Relaxed surfaces of OsMoRe16As42 (Cm)

Miller indices refer to the conventional cell with roughly a = 21.5 Å, b = 12.4 Å, c = 7.6 Å, beta = 89.1°. A slab's termination, or an adsorbate's site, needn't be the most stable one. Unless it was free, the lattice is the bulk crystal's, which may come from another functional.

A (100) slab (42 As, 1 Mo, 1 Os and 16 Re atoms), relaxed in RPBE with the first 24 atoms held:
60
Lattice="7.6948 0 0 0 12.5955 0 0 0 25.4949" pbc="T T F"
As 6.229 3.162 10.918
As 4.912 6.298 10.92
As 7.514 6.298 10.908
As 6.229 9.434 10.918
As 1.105 1.584 11.827
As 1.105 11.012 11.827
Re 3.201 0 12.096
As 3.218 4.207 12.145
As 3.218 8.389 12.145
As 5.791 0 12.153
Re 0.629 4.161 12.156
Re 0.629 8.434 12.156
Re 6.69 2.143 13.304
As 1.512 6.298 13.327
Re 6.69 10.453 13.304
As 4.091 2.097 13.359
Re 4.108 6.298 13.403
As 4.091 10.499 13.359
As 6.218 4.727 13.653
As 6.218 7.869 13.653
As 7.564 0 14.469
As 2.422 0 14.575
As 1.086 3.156 14.56
As 1.086 9.439 14.56
As 4.16 9.174 7.207
As 5.345 0.055 7.354
As 6.142 8.032 8.079
As 6.11 4.571 8.248
As 0.613 1.899 8.471
Mo 0.371 6.268 8.495
As 0.619 10.657 8.459
As 3.021 6.234 8.589
Re 5.828 2.08 8.695
Re 5.824 10.536 8.669
As 1.504 4.15 9.594
As 1.493 8.403 9.614
Re 4.124 8.457 9.732
Re 1.502 -0.001 9.813
As 6.667 0.005 9.807
Re 4.11 4.129 9.762
As 3.624 1.591 9.924
As 3.629 11.037 9.961
As 3.685 7.863 15.542
As 3.682 4.71 15.567
Re 3.189 2.164 15.732
As 0.646 6.294 15.686
Re 5.814 6.293 15.681
Re 3.183 10.439 15.746
As 5.814 2.131 15.86
As 5.812 10.495 15.855
Os 6.94 0.043 16.781
Re 1.477 4.216 16.79
Re 1.483 8.372 16.819
As 4.314 0.03 16.956
As 6.691 4.384 17.029
As 6.699 8.235 17.033
As 1.183 1.741 17.24
As 1.151 10.91 17.324
As 1.959 6.246 18.152
As 3.056 9.805 18.33

A (100) slab with H added as an adsorbate (42 As, 1 H, 1 Mo, 1 Os and 16 Re atoms), relaxed in RPBE with the first 42 atoms held:
61
Lattice="7.6948 0 0 0 12.5955 0 0 0 25.4949" pbc="T T F"
As 3.056 9.805 5.915
As 1.959 6.246 6.092
As 1.151 10.91 6.92
As 1.183 1.741 7.005
As 6.691 4.384 7.216
As 6.699 8.235 7.211
As 4.314 0.03 7.289
Re 1.483 8.372 7.426
Os 6.94 0.043 7.464
Re 1.477 4.216 7.455
As 5.814 2.131 8.384
As 5.812 10.495 8.39
Re 3.189 2.164 8.513
Re 3.183 10.439 8.498
As 0.646 6.294 8.558
Re 5.814 6.293 8.564
As 3.682 4.71 8.678
As 3.685 7.863 8.703
As 2.422 0 9.67
As 1.086 3.156 9.685
As 1.086 9.439 9.685
As 7.564 0 9.776
As 6.218 4.727 10.592
As 6.218 7.869 10.592
Re 4.108 6.298 10.842
As 4.091 2.097 10.886
Re 6.69 2.143 10.941
As 1.512 6.298 10.918
As 4.091 10.499 10.886
Re 6.69 10.453 10.941
Re 3.201 0 12.149
As 5.791 0 12.092
Re 0.629 4.161 12.088
As 3.218 4.207 12.099
Re 0.629 8.434 12.088
As 3.218 8.389 12.099
As 1.105 1.584 12.418
As 1.105 11.012 12.418
As 6.229 3.162 13.326
As 4.912 6.298 13.325
As 7.514 6.298 13.337
As 6.229 9.434 13.326
As 3.632 1.585 14.319
As 3.628 11.027 14.291
Re 1.506 12.587 14.433
As 6.667 12.587 14.439
Re 4.115 4.124 14.489
Re 4.111 8.451 14.506
As 1.483 8.407 14.613
As 1.517 4.111 14.664
Re 5.83 2.061 15.555
As 3.043 6.238 15.605
Re 5.823 10.518 15.579
As 0.617 1.886 15.769
Mo 0.436 6.251 15.788
As 0.611 10.638 15.774
As 6.104 4.537 16.04
As 6.106 7.998 16.133
As 5.354 0.047 16.904
H 0.872 7.407 16.996
As 4.196 9.147 17.072

A (100) slab with H added as an adsorbate (42 As, 1 H, 1 Mo, 1 Os and 16 Re atoms), relaxed in RPBE with the first 42 atoms held:
61
Lattice="7.6948 0 0 0 12.5955 0 0 0 25.4949" pbc="T T F"
As 4.16 9.174 5.957
As 5.345 0.055 6.104
As 6.142 8.032 6.829
As 6.11 4.571 6.998
As 0.613 1.899 7.221
Mo 0.371 6.268 7.245
As 0.619 10.657 7.209
As 3.021 6.234 7.339
Re 5.828 2.08 7.445
Re 5.824 10.536 7.419
As 1.504 4.15 8.344
As 1.493 8.403 8.364
Re 4.11 4.129 8.512
Re 4.124 8.457 8.482
Re 1.502 -0.001 8.563
As 6.667 0.005 8.557
As 3.624 1.591 8.674
As 3.629 11.037 8.711
As 6.229 3.162 9.668
As 4.912 6.298 9.67
As 7.514 6.298 9.658
As 6.229 9.434 9.668
As 1.105 1.584 10.577
As 1.105 11.012 10.577
Re 3.201 0 10.846
As 5.791 0 10.903
Re 0.629 4.161 10.906
As 3.218 4.207 10.895
Re 0.629 8.434 10.906
As 3.218 8.389 10.895
As 4.091 2.097 12.109
Re 6.69 2.143 12.054
As 1.512 6.298 12.077
As 4.091 10.499 12.109
Re 6.69 10.453 12.054
Re 4.108 6.298 12.153
As 6.218 4.727 12.403
As 6.218 7.869 12.403
As 7.564 0 13.219
As 2.422 0 13.325
As 1.086 3.156 13.31
As 1.086 9.439 13.31
As 3.649 4.737 14.3
As 3.675 7.868 14.297
As 0.621 6.296 14.435
Re 5.792 6.298 14.429
Re 3.191 2.174 14.525
Re 3.176 10.437 14.492
As 5.819 2.127 14.566
As 5.796 10.503 14.598
Os 6.926 0.056 15.527
Re 1.435 4.233 15.559
Re 1.467 8.377 15.569
As 4.324 12.589 15.741
As 6.65 4.364 15.769
As 6.685 8.236 15.771
As 1.095 1.76 16.028
H 3.757 2.613 16.047
As 1.141 10.917 16.069
As 1.901 6.249 16.906
As 3.044 9.81 17.075

A (100) slab with H added as an adsorbate (42 As, 1 H, 1 Mo, 1 Os and 16 Re atoms), relaxed in RPBE with the first 42 atoms held:
61
Lattice="7.6948 0 0 0 12.5955 0 0 0 25.4949" pbc="T T F"
As 3.056 9.805 5.915
As 1.959 6.246 6.092
As 1.151 10.91 6.92
As 1.183 1.741 7.005
As 6.691 4.384 7.216
As 6.699 8.235 7.211
As 4.314 0.03 7.289
Re 1.483 8.372 7.426
Os 6.94 0.043 7.464
Re 1.477 4.216 7.455
As 5.814 2.131 8.384
As 5.812 10.495 8.39
Re 3.189 2.164 8.513
Re 3.183 10.439 8.498
As 0.646 6.294 8.558
Re 5.814 6.293 8.564
As 3.682 4.71 8.678
As 3.685 7.863 8.703
As 2.422 0 9.67
As 1.086 3.156 9.685
As 1.086 9.439 9.685
As 7.564 0 9.776
As 6.218 4.727 10.592
As 6.218 7.869 10.592
Re 4.108 6.298 10.842
As 4.091 2.097 10.886
Re 6.69 2.143 10.941
As 1.512 6.298 10.918
As 4.091 10.499 10.886
Re 6.69 10.453 10.941
Re 3.201 0 12.149
As 5.791 0 12.092
Re 0.629 4.161 12.088
As 3.218 4.207 12.099
Re 0.629 8.434 12.088
As 3.218 8.389 12.099
As 1.105 1.584 12.418
As 1.105 11.012 12.418
As 6.229 3.162 13.326
As 4.912 6.298 13.325
As 7.514 6.298 13.337
As 6.229 9.434 13.326
As 3.609 1.583 14.335
As 3.626 11.039 14.281
Re 1.495 0.001 14.426
As 6.652 0.026 14.469
Re 4.121 4.116 14.481
Re 4.127 8.456 14.511
As 1.493 8.408 14.631
As 1.49 4.131 14.654
Re 5.809 2.099 15.609
As 3.015 6.233 15.638
Re 5.82 10.527 15.562
Mo 0.366 6.271 15.749
As 0.664 1.897 15.827
As 0.63 10.663 15.792
As 6.103 4.622 15.988
As 6.161 8.044 16.175
As 5.27 12.562 16.903
As 4.15 9.152 17.024
H 6.167 2.38 17.226
